Relaxed point defects in Nb3Si (Pm-3n)

Each is one defect in a periodic cell, named by the atoms that it adds and removes. Nearby atoms may have rearranged, and its site needn't be the most stable one. Unless it was free, the lattice is the bulk crystal's, which may come from another functional.

One interstitial H atom (HNb48Si16), relaxed in PBEsol with the lattice free:
65
Lattice="10.1293 0 0 0 10.1371 0 0 0 10.1293" pbc="T T T"
Nb 5.067 2.529 1.244
Nb 0.002 2.595 1.213
Nb 5.067 7.588 1.249
Nb 0.002 7.595 1.259
H 0.002 1.261 2.516
Si 2.547 2.535 2.516
Si 7.587 2.535 2.516
Nb 1.26 5.063 2.516
Nb 3.805 5.066 2.516
Nb 6.329 5.066 2.516
Nb 8.874 5.063 2.516
Si 2.548 7.583 2.516
Si 7.586 7.583 2.516
Nb 1.306 10.063 2.516
Nb 3.807 10.135 2.516
Nb 6.327 10.135 2.516
Nb 8.828 10.063 2.516
Nb 5.067 2.529 3.789
Nb 0.002 2.595 3.82
Nb 0.002 7.595 3.774
Nb 5.067 7.588 3.784
Si 5.067 5.059 5.048
Nb 2.537 8.865 5.045
Nb 7.597 8.865 5.045
Nb 2.54 1.261 5.054
Nb 7.594 1.261 5.054
Nb 2.531 3.793 5.051
Nb 7.604 3.793 5.051
Si 0.002 5.075 5.062
Nb 2.538 6.329 5.052
Nb 7.596 6.329 5.052
Si 0.002 10.123 5.061
Si 5.067 10.127 5.051
Nb 0.002 2.524 6.321
Nb 5.067 2.526 6.311
Nb 0.002 7.593 6.319
Nb 5.067 7.595 6.315
Si 2.537 2.531 7.581
Si 7.597 2.531 7.581
Nb 1.27 5.07 7.581
Nb 3.801 5.063 7.581
Nb 6.333 5.063 7.581
Nb 8.864 5.07 7.581
Si 2.534 7.6 7.581
Si 7.6 7.6 7.581
Nb 1.275 10.129 7.581
Nb 3.797 10.132 7.581
Nb 6.337 10.132 7.581
Nb 8.859 10.129 7.581
Nb 0.002 2.524 8.841
Nb 0.002 7.593 8.843
Nb 5.067 7.595 8.847
Nb 5.067 2.526 8.851
Nb 2.54 1.261 10.108
Nb 7.594 1.261 10.108
Nb 2.531 3.793 10.111
Nb 7.604 3.793 10.111
Si 0.002 5.075 10.1
Si 5.067 5.059 10.114
Nb 2.538 6.329 10.11
Nb 7.596 6.329 10.11
Nb 2.537 8.865 10.118
Nb 7.597 8.865 10.118
Si 0.002 10.123 10.101
Si 5.067 10.127 10.111
